Relaxed structures from a DFT study of these cases:
- a layer of atomic H on the Si-terminated CoSi2(111) surface; 10.1 H atoms/nm²
- subsurface interstitial H under the Si-terminated CoSi2(111) surface
- inward diffusion of H at the Si-terminated CoSi2(111) surface
- outward diffusion of H at the Si-terminated CoSi2(111) surface
- the transition state for diffusion of H into the Si-terminated CoSi2(111) surface

They can include metastable forms, forms that only their symmetry keeps from distorting, and reference structures, such as a clean host or a free molecule. Many lattices were held, and may come from another functional. Learned potentials proposed many of the starting structures, and made any amorphous part.

A slab (16 Co, 5 H and 32 Si atoms), relaxed in rev-vdW-DF2 with the first 12 atoms held:
53
Lattice="7.5604 0 0 -3.7802 6.5475 0 0 0 24.3" pbc="T T F"
Si 0 2.183 5.5
Si 3.78 2.183 5.5
Si -1.89 5.456 5.5
Si 1.89 5.456 5.5
Co 1.89 1.091 6.272
Co 5.67 1.091 6.272
Co 0 4.365 6.272
Co 3.78 4.365 6.272
Si 0 0 7.043
Si 3.78 0 7.043
Si -1.89 3.274 7.043
Si 1.89 3.274 7.043
Si 1.888 1.09 8.563
Si 5.674 1.091 8.561
Si 0 4.364 8.565
Si 3.781 4.367 8.562
Co 3.785 0.004 9.363
Co 7.559 0 9.358
Co 1.892 3.274 9.367
Co 5.668 3.269 9.36
Si -1.892 5.456 10.138
Si -0.001 2.179 10.155
Si 3.781 2.183 10.162
Si 1.894 5.458 10.157
Si 3.785 0.009 11.675
Si 7.556 0.001 11.667
Si 1.892 3.274 11.678
Si 5.668 3.268 11.67
Co -1.882 5.455 12.436
Co 0.001 2.187 12.47
Co 3.778 2.186 12.493
Co 1.884 5.454 12.477
Si 1.889 1.088 13.225
Si 0.001 4.364 13.233
Si 3.786 4.374 13.222
Si 5.67 1.092 13.252
Si 0.033 2.215 14.743
Si -1.874 5.458 14.703
Si 3.731 2.207 14.789
Si 1.874 5.416 14.759
Co 1.885 1.069 15.591
Co 5.686 1.103 15.63
Co -0.002 4.384 15.624
Co 3.813 4.396 15.583
Si 0.013 0.002 16.107
Si 3.794 0.019 16.11
Si -1.894 3.28 16.097
Si 1.933 3.275 16.339
H 1.249 0.732 17.035
H 3.803 5.081 17.028
H 6.331 0.726 17.055
H -0.671 3.982 17.056
H 1.925 3.272 17.846

A slab (16 Co, 5 H and 32 Si atoms), relaxed in rev-vdW-DF2 with the first 12 atoms held:
53
Lattice="7.5604 0 0 -3.7802 6.5475 0 0 0 24.3" pbc="T T F"
Si 0 2.183 5.5
Si 3.78 2.183 5.5
Si -1.89 5.456 5.5
Si 1.89 5.456 5.5
Co 1.89 1.091 6.272
Co 5.67 1.091 6.272
Co 0 4.365 6.272
Co 3.78 4.365 6.272
Si 0 0 7.043
Si 3.78 0 7.043
Si -1.89 3.274 7.043
Si 1.89 3.274 7.043
Si 1.888 1.093 8.565
Si 5.669 1.093 8.564
Si -0.001 4.362 8.561
Si 3.779 4.364 8.562
Co -1.888 3.277 9.357
Co 1.887 3.277 9.36
Co -0.002 6.541 9.363
Co 3.778 6.546 9.368
Si 3.781 2.185 10.137
Si -0.001 2.186 10.155
Si -1.891 5.454 10.158
Si 1.889 5.454 10.162
Si -1.888 3.279 11.666
Si 1.885 3.279 11.67
Si -3.78 6.547 11.678
Si 0.001 6.54 11.675
Co 3.78 2.177 12.435
Co -0.004 2.181 12.468
Co -1.892 5.46 12.482
Co 1.891 5.462 12.489
Si 1.887 1.094 13.227
Si 5.667 1.094 13.234
Si 3.777 4.356 13.221
Si -0.003 4.365 13.252
Si -0.003 2.139 14.74
Si 3.781 2.169 14.702
Si -1.924 5.487 14.77
Si 1.93 5.491 14.782
Co 1.893 1.098 15.601
Co 5.64 1.097 15.616
Co -0.024 4.347 15.627
Co 3.763 4.321 15.579
Si 1.882 3.275 16.098
Si 5.65 3.276 16.105
Si -0.019 6.527 16.111
Si 3.76 6.509 16.341
H 1.869 1.851 17.039
H 5.655 1.86 17.05
H 4.342 3.981 17.027
H 0.61 3.965 17.054
H 3.748 6.52 17.849

A slab (16 Co, 5 H and 32 Si atoms), relaxed in rev-vdW-DF2 with the first 12 atoms held:
53
Lattice="7.5604 0 0 -3.7802 6.5475 0 0 0 24.3" pbc="T T F"
Si 0 2.183 5.5
Si 3.78 2.183 5.5
Si -1.89 5.456 5.5
Si 1.89 5.456 5.5
Co 1.89 1.091 6.272
Co 5.67 1.091 6.272
Co 0 4.365 6.272
Co 3.78 4.365 6.272
Si 0 0 7.043
Si 3.78 0 7.043
Si -1.89 3.274 7.043
Si 1.89 3.274 7.043
Si 1.888 1.093 8.562
Si 5.669 1.091 8.565
Si -0.001 4.364 8.563
Si 3.778 4.365 8.561
Co 3.777 0 9.367
Co 1.893 3.276 9.357
Co 5.666 3.276 9.363
Co 3.78 6.542 9.36
Si 0.002 2.182 10.136
Si 3.779 2.184 10.156
Si -1.892 5.456 10.16
Si 1.891 5.454 10.156
Si 3.779 -0.001 11.677
Si 1.894 3.275 11.666
Si 5.664 3.28 11.674
Si 3.78 6.541 11.67
Co -0.005 2.182 12.433
Co 3.778 2.18 12.475
Co -1.89 5.462 12.486
Co 1.886 5.457 12.473
Si 1.881 1.097 13.231
Si 5.667 1.093 13.226
Si -0.006 4.361 13.227
Si 3.776 4.366 13.249
Si -0.004 2.178 14.699
Si 3.785 2.135 14.759
Si -1.846 5.482 14.78
Si 1.856 5.479 14.751
Co 1.843 1.107 15.603
Co 5.666 1.112 15.597
Co -0.022 4.339 15.59
Co 3.742 4.37 15.618
Si 7.534 0.001 16.1
Si 1.865 3.285 16.103
Si 5.634 3.285 16.097
Si 3.737 0 16.341
H 6.291 0.729 17.04
H 1.839 1.837 17.038
H 0.607 3.993 17.034
H 4.366 4.009 17.053
H 3.728 0.003 17.848

A slab (16 Co, 5 H and 32 Si atoms), relaxed in rev-vdW-DF2 with the first 12 atoms held:
53
Lattice="7.5604 0 0 -3.7802 6.5475 0 0 0 24.3" pbc="T T F"
Si 0 2.183 5.5
Si 3.78 2.183 5.5
Si -1.89 5.456 5.5
Si 1.89 5.456 5.5
Co 1.89 1.091 6.272
Co 5.67 1.091 6.272
Co 0 4.365 6.272
Co 3.78 4.365 6.272
Si 0 0 7.043
Si 3.78 0 7.043
Si -1.89 3.274 7.043
Si 1.89 3.274 7.043
Si 1.89 1.091 8.557
Si 5.673 1.093 8.556
Si 0 4.365 8.558
Si 3.783 4.367 8.556
Co 0.003 0.001 9.364
Co 3.78 0.002 9.366
Co -1.89 3.273 9.371
Co 1.892 3.272 9.366
Si 0 2.18 10.176
Si 3.783 2.183 10.179
Si -1.892 5.457 10.176
Si 1.895 5.459 10.165
Si 0.003 0.002 11.666
Si 3.784 0.012 11.669
Si 1.902 3.27 11.669
Si 5.664 3.27 11.675
Co 0.009 2.187 12.504
Co 3.784 2.185 12.521
Co -1.882 5.462 12.504
Co 1.9 5.462 12.486
Si 1.895 1.094 13.248
Si 0.025 4.379 13.164
Si 5.67 1.087 13.251
Si 3.777 4.367 13.251
Si -0.014 2.096 14.759
Si 3.727 2.151 14.785
Si 1.807 5.408 14.759
Si -1.971 5.486 14.759
H -1.192 3.674 14.854
Co 5.628 1.038 15.675
Co 1.853 1.07 15.703
Co -0.091 4.312 15.661
Co 3.714 4.353 15.674
Si 1.843 3.258 16.171
Si -0.037 6.514 16.172
Si 3.731 6.518 16.185
Si 5.474 3.159 16.361
H 1.139 0.657 17.128
H 6.251 0.68 17.098
H -0.85 3.872 17.137
H 3.717 5.072 17.097

A slab (16 Co, 5 H and 32 Si atoms), relaxed in rev-vdW-DF2 with the first 12 atoms held:
53
Lattice="7.5604 0 0 -3.7802 6.5475 0 0 0 24.3" pbc="T T F"
Si 0 2.183 5.5
Si 3.78 2.183 5.5
Si -1.89 5.456 5.5
Si 1.89 5.456 5.5
Co 1.89 1.091 6.272
Co 5.67 1.091 6.272
Co 0 4.365 6.272
Co 3.78 4.365 6.272
Si 0 0 7.043
Si 3.78 0 7.043
Si -1.89 3.274 7.043
Si 1.89 3.274 7.043
Si 1.89 1.092 8.557
Si 5.675 1.093 8.557
Si 0.002 4.366 8.559
Si 3.783 4.367 8.557
Co 0.001 0.002 9.369
Co 3.783 0.003 9.365
Co -1.888 3.274 9.368
Co 1.893 3.275 9.368
Si 0.003 2.182 10.177
Si 3.782 2.185 10.179
Si -1.89 5.459 10.173
Si 1.895 5.458 10.176
Si 0.004 0.002 11.671
Si 3.788 0.015 11.664
Si 1.905 3.269 11.67
Si 5.666 3.272 11.668
Co 0.003 2.188 12.507
Co 3.782 2.188 12.52
Co -1.887 5.467 12.5
Co 1.888 5.454 12.506
Si 5.669 1.091 13.238
Si -0.015 4.381 13.159
Si 1.903 1.088 13.268
Si 3.793 4.369 13.254
Si 0.039 2.098 14.757
Si 3.798 2.161 14.794
H 1.137 3.623 14.823
Si -1.783 5.416 14.772
Si 1.977 5.477 14.766
Co 1.955 1.035 15.715
Co 5.728 1.087 15.663
Co 0.179 4.311 15.745
Co 3.882 4.362 15.665
Si -1.822 3.252 16.162
Si -3.727 6.524 16.189
Si 0.083 6.525 16.184
Si 2.105 3.196 16.389
H 1.256 0.643 17.133
H 6.377 0.727 17.091
H -0.641 3.882 17.138
H 3.853 5.08 17.096

A slab (16 Co, 5 H and 32 Si atoms), relaxed in rev-vdW-DF2 with the first 12 atoms held:
53
Lattice="7.5604 0 0 -3.7802 6.5475 0 0 0 24.3" pbc="T T F"
Si 0 2.183 5.5
Si 3.78 2.183 5.5
Si -1.89 5.456 5.5
Si 1.89 5.456 5.5
Co 1.89 1.091 6.272
Co 5.67 1.091 6.272
Co 0 4.365 6.272
Co 3.78 4.365 6.272
Si 0 0 7.043
Si 3.78 0 7.043
Si -1.89 3.274 7.043
Si 1.89 3.274 7.043
Si 1.883 1.087 8.551
Si 5.668 1.099 8.552
Si -0.004 4.363 8.559
Si 3.786 4.359 8.552
Co 0.004 0.003 9.373
Co 3.773 0.008 9.367
Co -1.887 3.275 9.383
Co 1.893 3.264 9.367
Si 1.91 5.468 10.087
Si -0.01 2.169 10.19
Si 3.782 2.183 10.174
Si -1.907 5.454 10.19
H 0.719 4.779 11.553
Si 3.66 0.045 11.672
Si 1.87 3.147 11.672
Si 5.624 3.247 11.69
Si 3.7 6.501 11.686
Co -0.061 2.131 12.523
Co 3.736 2.157 12.53
Co -1.965 5.429 12.523
Co 1.726 5.361 12.463
Si 5.603 1.029 13.247
Si 3.693 4.337 13.247
Si 1.825 1.053 13.295
Si -0.137 4.286 13.376
Si -0.07 2.144 14.79
Si 3.678 2.123 14.801
Si -1.958 5.414 14.79
Si 1.766 5.384 14.767
Co 5.597 1.038 15.635
Co 3.698 4.327 15.635
Co 1.804 1.041 15.703
Co -0.07 4.324 15.788
Si 5.558 3.209 16.15
Si 1.839 3.227 16.214
Si -0.066 6.526 16.215
Si 3.692 6.496 16.154
H 1.108 0.639 17.118
H 6.213 0.666 17.069
H 3.684 5.047 17.069
H -0.849 3.874 17.167

A slab (16 Co, 5 H and 32 Si atoms), relaxed in rev-vdW-DF2 with the first 12 atoms held:
53
Lattice="7.5604 0 0 -3.7802 6.5475 0 0 0 24.3" pbc="T T F"
Si 0 2.183 5.5
Si 3.78 2.183 5.5
Si -1.89 5.456 5.5
Si 1.89 5.456 5.5
Co 1.89 1.091 6.272
Co 5.67 1.091 6.272
Co 0 4.365 6.272
Co 3.78 4.365 6.272
Si 0 0 7.043
Si 3.78 0 7.043
Si -1.89 3.274 7.043
Si 1.89 3.274 7.043
Si 1.886 1.11 8.521
Si 5.673 1.104 8.557
Si 0.011 4.337 8.565
Si 3.774 4.336 8.564
Co 0.028 6.542 9.34
Co 3.749 6.535 9.345
Co 1.892 3.229 9.38
Co -1.887 3.286 9.451
Si -1.891 5.625 9.991
Si 0.004 2.121 10.182
Si 3.779 2.126 10.179
Si 1.889 5.4 10.152
H -1.842 4.243 10.926
Si 1.894 3.074 11.684
Si 0.006 6.36 11.651
Si 3.775 6.351 11.657
Si 5.667 2.848 11.828
Co -1.878 5.193 12.4
Co 0.024 1.943 12.514
Co 3.758 1.936 12.52
Co 1.877 5.24 12.477
Si 1.889 0.833 13.242
Si 0.012 4.135 13.243
Si 3.769 4.143 13.212
Si 5.672 0.819 13.294
Si -1.863 5.203 14.704
Si 3.756 1.924 14.785
Si 0.021 1.959 14.768
Si 1.869 5.196 14.751
Co 5.689 0.853 15.649
Co 3.798 4.131 15.592
Co 1.893 0.827 15.654
Co 0.02 4.139 15.7
Si 5.655 3.025 16.117
Si 3.783 6.297 16.12
Si 1.923 3.027 16.157
Si 0.022 6.329 16.17
H 3.811 4.838 17.028
H 1.218 0.415 17.074
H 6.327 0.464 17.069
H -0.744 3.734 17.098

A slab (16 Co, 5 H and 32 Si atoms), relaxed in rev-vdW-DF2 with the first 12 atoms held:
53
Lattice="7.5604 0 0 -3.7802 6.5475 0 0 0 24.3" pbc="T T F"
Si 0 2.183 5.5
Si 3.78 2.183 5.5
Si -1.89 5.456 5.5
Si 1.89 5.456 5.5
Co 1.89 1.091 6.272
Co 5.67 1.091 6.272
Co 0 4.365 6.272
Co 3.78 4.365 6.272
Si 0 0 7.043
Si 3.78 0 7.043
Si -1.89 3.274 7.043
Si 1.89 3.274 7.043
Si 3.783 4.387 8.52
Si 1.878 1.064 8.562
Si 5.685 1.064 8.562
Si 0 4.382 8.561
Co -1.861 3.264 9.343
Co 1.862 3.267 9.34
Co 3.781 0.019 9.45
Co 3.781 6.503 9.386
Si 3.78 2.357 9.996
Si 0.001 2.126 10.158
Si -1.892 5.396 10.184
Si 1.893 5.398 10.183
H 3.778 0.953 10.896
Si 1.891 3.082 11.654
Si 5.675 3.082 11.656
Si 3.782 6.357 11.688
Si 0.004 6.133 11.831
Co 3.78 1.925 12.42
Co 0.006 1.988 12.482
Co -1.901 5.213 12.515
Co 1.904 5.21 12.516
Si 1.877 0.867 13.234
Si 5.688 0.87 13.222
Si 3.783 4.118 13.236
Si 0.003 4.103 13.324
Si 3.768 1.923 14.736
Si 0.016 1.964 14.752
Si -1.865 5.209 14.769
Si 1.88 5.198 14.772
Co 1.895 0.85 15.639
Co 5.691 0.859 15.605
Co 3.801 4.116 15.626
Co 0.031 4.135 15.748
Si 5.66 3.019 16.138
Si 3.785 6.3 16.114
Si 1.934 3.028 16.178
Si 0.025 6.34 16.168
H 6.319 0.496 17.036
H 3.796 4.861 17.049
H 1.203 0.454 17.063
H -0.732 3.683 17.138

A slab (16 Co, 5 H and 32 Si atoms), relaxed in rev-vdW-DF2 with the first 12 atoms held:
53
Lattice="7.5604 0 0 -3.7802 6.5475 0 0 0 24.3" pbc="T T F"
Si 0 2.183 5.5
Si 3.78 2.183 5.5
Si -1.89 5.456 5.5
Si 1.89 5.456 5.5
Co 1.89 1.091 6.272
Co 5.67 1.091 6.272
Co 0 4.365 6.272
Co 3.78 4.365 6.272
Si 0 0 7.043
Si 3.78 0 7.043
Si -1.89 3.274 7.043
Si 1.89 3.274 7.043
Si 1.885 1.095 8.553
Si 5.678 1.096 8.553
Si 0 4.373 8.556
Si 3.782 4.355 8.561
Co 3.782 0.018 9.361
Co -1.874 3.268 9.386
Co 1.875 3.269 9.384
Co 3.781 6.542 9.355
Si 0.001 2.17 10.215
Si 3.781 2.199 10.183
Si -1.878 5.458 10.169
Si 1.879 5.459 10.169
Si 3.784 6.492 11.618
Si 3.783 0.044 11.655
Si -1.867 3.288 11.693
Si 1.872 3.289 11.691
Co 3.781 2.248 12.511
Co -1.854 5.475 12.502
Co 1.857 5.472 12.503
Co 0.005 2.117 12.595
Si 1.986 1.11 13.283
Si 5.571 1.109 13.279
Si 0.002 4.374 13.289
Si 3.782 4.426 13.251
H -0.032 0.906 13.431
Si 3.761 2.294 14.807
Si -1.849 5.55 14.776
Si 1.858 5.539 14.78
Si 0.022 2.361 14.881
Co 3.795 4.5 15.64
Co 1.9 1.207 15.703
Co 5.678 1.222 15.672
Co 0.026 4.512 15.799
Si 0.002 0.117 16.152
Si 3.804 0.15 16.223
Si -1.914 3.386 16.187
Si 1.937 3.394 16.237
H 1.215 0.777 17.116
H 6.31 0.813 17.092
H 3.792 5.211 17.072
H -0.761 4.085 17.183

A slab (16 Co, 5 H and 32 Si atoms), relaxed in rev-vdW-DF2 with the first 12 atoms held:
53
Lattice="7.5604 0 0 -3.7802 6.5475 0 0 0 24.3" pbc="T T F"
Si 0 2.183 5.5
Si 3.78 2.183 5.5
Si -1.89 5.456 5.5
Si 1.89 5.456 5.5
Co 1.89 1.091 6.272
Co 5.67 1.091 6.272
Co 0 4.365 6.272
Co 3.78 4.365 6.272
Si 0 0 7.043
Si 3.78 0 7.043
Si -1.89 3.274 7.043
Si 1.89 3.274 7.043
Si 1.889 1.09 8.555
Si 5.677 1.093 8.556
Si 0.002 4.363 8.558
Si 3.784 4.366 8.558
Co 0.003 0.001 9.375
Co 3.782 0.002 9.357
Co -1.888 3.273 9.371
Co 1.893 3.27 9.368
Si 0 2.184 10.186
Si 3.785 2.18 10.178
Si -1.885 5.457 10.175
Si 1.89 5.458 10.169
Si 0.005 0.011 11.674
Si 3.79 0.004 11.658
Si -1.882 3.273 11.673
Si 1.893 3.264 11.666
Co 0.002 2.192 12.527
Co 3.787 2.176 12.515
Co -1.874 5.466 12.504
Co 1.872 5.456 12.493
Si 3.758 4.379 13.147
Si 1.891 1.099 13.246
Si 5.685 1.08 13.259
Si 0.014 4.36 13.265
H 5.058 3.787 14.708
Si 3.798 2.059 14.787
Si 0.057 2.194 14.794
Si 1.937 5.398 14.758
Si -1.708 5.516 14.759
Co 3.959 4.291 15.586
Co 5.752 1.015 15.689
Co 1.943 1.067 15.709
Co 0.117 4.368 15.791
Si -3.697 6.481 16.124
Si 2.017 3.253 16.196
Si 3.859 0.002 16.273
Si -1.766 3.139 16.297
H 3.921 5.017 17.018
H 1.25 0.632 17.113
H 6.392 0.569 17.088
H -0.63 3.963 17.197

A slab (16 Co, 5 H and 32 Si atoms), relaxed in rev-vdW-DF2 with the first 12 atoms held:
53
Lattice="7.5604 0 0 -3.7802 6.5475 0 0 0 24.3" pbc="T T F"
Si 0 2.183 5.5
Si 3.78 2.183 5.5
Si -1.89 5.456 5.5
Si 1.89 5.456 5.5
Co 1.89 1.091 6.272
Co 5.67 1.091 6.272
Co 0 4.365 6.272
Co 3.78 4.365 6.272
Si 0 0 7.043
Si 3.78 0 7.043
Si -1.89 3.274 7.043
Si 1.89 3.274 7.043
Si 1.886 1.087 8.556
Si 5.673 1.088 8.557
Si -0.001 4.362 8.559
Si 3.78 4.365 8.558
Co 3.777 0 9.358
Co 1.89 3.268 9.365
Co 5.669 3.27 9.368
Co -3.78 6.546 9.375
Si -0.002 2.181 10.183
Si 3.781 2.177 10.172
Si -1.888 5.453 10.175
Si 1.886 5.455 10.169
Si 0 0.003 11.677
Si -1.885 3.265 11.671
Si 1.89 3.257 11.664
Si 0.003 6.544 11.661
Co -0.004 2.189 12.522
Co 3.784 2.172 12.506
Co 1.867 5.445 12.49
Co -1.881 5.454 12.502
Si 1.887 1.093 13.242
Si 3.754 4.371 13.163
Si 5.678 1.072 13.253
Si 0.01 4.354 13.268
Si 3.816 2.092 14.778
Si 0.032 2.194 14.791
H 5.08 3.759 14.808
Si 1.932 5.382 14.758
Si -1.734 5.476 14.753
Co 3.92 4.28 15.608
Co 1.939 1.044 15.665
Co 5.728 0.997 15.662
Co 0.094 4.317 15.804
Si -3.713 6.478 16.12
Si 1.996 3.215 16.182
Si 0.056 6.541 16.217
Si -1.76 3.119 16.386
H 3.901 5.088 17.04
H 1.293 0.641 17.075
H 6.369 0.59 17.07
H 0.09 5.208 17.201

A slab (16 Co, 5 H and 32 Si atoms), relaxed in rev-vdW-DF2 with the first 12 atoms held:
53
Lattice="7.5604 0 0 -3.7802 6.5475 0 0 0 24.3" pbc="T T F"
Si 0 2.183 5.5
Si 3.78 2.183 5.5
Si -1.89 5.456 5.5
Si 1.89 5.456 5.5
Co 1.89 1.091 6.272
Co 5.67 1.091 6.272
Co 0 4.365 6.272
Co 3.78 4.365 6.272
Si 0 0 7.043
Si 3.78 0 7.043
Si -1.89 3.274 7.043
Si 1.89 3.274 7.043
Si 1.897 1.087 8.553
Si 5.68 1.095 8.553
Si 0.002 4.36 8.555
Si 3.77 4.374 8.561
Co 0.005 0.018 9.39
Co 1.879 3.26 9.384
Co 5.663 3.279 9.35
Co 0.016 6.542 9.362
Si -0.014 2.192 10.214
Si 3.778 2.172 10.172
Si 1.905 5.448 10.183
Si -1.882 5.466 10.171
Si 5.622 3.308 11.612
Si 0.023 0.015 11.697
Si 1.896 3.245 11.691
Si 0.036 6.532 11.655
Co 3.785 2.151 12.512
Co 1.939 5.419 12.504
Co -1.851 5.471 12.504
Co -0.062 2.233 12.595
Si 5.637 0.99 13.278
Si 1.894 1.09 13.283
Si 3.83 4.341 13.252
Si 0.067 4.439 13.294
H -1.151 2.788 13.418
Si 3.84 2.122 14.798
Si -1.778 5.42 14.777
Si 1.968 5.387 14.789
Si 0.14 2.156 14.876
Co 3.899 4.317 15.646
Co 1.994 1.035 15.727
Co 5.785 1.039 15.671
Co 0.127 4.34 15.769
Si -1.806 3.212 16.169
Si 2.029 3.232 16.235
Si -3.683 6.486 16.171
Si 0.118 6.533 16.223
H 1.306 0.609 17.137
H 6.4 0.646 17.102
H 3.892 5.026 17.08
H -0.661 3.93 17.16

A slab (16 Co, 5 H and 32 Si atoms), relaxed in rev-vdW-DF2 with the first 12 atoms held:
53
Lattice="7.5604 0 0 -3.7802 6.5475 0 0 0 24.3" pbc="T T F"
Si 0 2.183 5.5
Si 3.78 2.183 5.5
Si -1.89 5.456 5.5
Si 1.89 5.456 5.5
Co 1.89 1.091 6.272
Co 5.67 1.091 6.272
Co 0 4.365 6.272
Co 3.78 4.365 6.272
Si 0 0 7.043
Si 3.78 0 7.043
Si -1.89 3.274 7.043
Si 1.89 3.274 7.043
Si 1.883 1.086 8.554
Si 5.669 1.093 8.553
Si 0.012 4.372 8.563
Si 3.781 4.362 8.553
Co -1.885 3.277 9.349
Co 3.778 0.019 9.381
Co 1.906 3.261 9.382
Co 3.768 6.541 9.368
Si 0.006 2.174 10.172
Si 3.794 2.189 10.216
Si 1.879 5.449 10.181
Si -1.894 5.465 10.172
Si -1.84 3.303 11.612
Si 3.76 0.018 11.689
Si 1.896 3.246 11.689
Si 3.753 6.53 11.662
Co 0.002 2.162 12.503
Co 1.828 5.419 12.502
Co -1.906 5.468 12.503
Co 3.846 2.22 12.599
Si 5.711 0.996 13.271
Si 1.885 1.088 13.282
Si -0.048 4.336 13.276
Si 3.719 4.444 13.27
H 4.898 2.817 13.435
Si -0.065 2.152 14.775
Si -1.948 5.414 14.776
Si 1.77 5.385 14.789
Si 3.644 2.103 14.901
Co 1.787 1.031 15.723
Co 5.592 1.034 15.663
Co 3.693 4.325 15.662
Co -0.078 4.319 15.754
Si 1.824 3.231 16.228
Si 5.562 3.209 16.157
Si -0.07 6.51 16.228
Si 3.688 6.493 16.171
H 1.104 0.636 17.139
H 6.227 0.686 17.094
H 3.709 5.047 17.093
H -0.836 3.881 17.151

A slab (16 Co, 5 H and 32 Si atoms), relaxed in rev-vdW-DF2 with the first 12 atoms held:
53
Lattice="7.5604 0 0 -3.7802 6.5475 0 0 0 24.3" pbc="T T F"
Si 0 2.183 5.5
Si 3.78 2.183 5.5
Si -1.89 5.456 5.5
Si 1.89 5.456 5.5
Co 1.89 1.091 6.272
Co 5.67 1.091 6.272
Co 0 4.365 6.272
Co 3.78 4.365 6.272
Si 0 0 7.043
Si 3.78 0 7.043
Si -1.89 3.274 7.043
Si 1.89 3.274 7.043
Si 1.886 1.083 8.552
Si 5.68 1.089 8.556
Si 0.005 4.363 8.553
Si 3.789 4.375 8.552
Co -0.002 0.003 9.387
Co -1.883 3.277 9.371
Co 1.887 3.278 9.365
Co 0.002 6.541 9.367
Si 3.76 2.196 10.088
Si 0.02 2.181 10.194
Si 1.904 5.444 10.191
Si -1.889 5.457 10.177
H 4.937 1.515 11.558
Si 1.979 3.23 11.68
Si -1.764 3.318 11.675
Si 0.031 6.425 11.671
Si -3.73 6.524 11.694
Co 3.935 2.097 12.476
Co 0.092 2.169 12.527
Co -1.832 5.433 12.521
Co 1.95 5.395 12.526
Si 5.817 1.013 13.349
Si 1.978 1.061 13.263
Si 0.069 4.332 13.311
Si 3.856 4.313 13.251
Si 3.87 2.119 14.788
Si 0.111 2.171 14.795
Si -1.775 5.41 14.778
Si 1.957 5.387 14.796
Co 3.892 4.318 15.641
Co 1.993 1.046 15.676
Co 5.786 1.049 15.695
Co 0.114 4.338 15.771
Si -1.81 3.218 16.179
Si 2.021 3.228 16.206
Si -3.675 6.494 16.152
Si 0.115 6.534 16.216
H 1.317 0.636 17.098
H 6.438 0.667 17.108
H 3.901 5.042 17.072
H -0.646 3.917 17.166
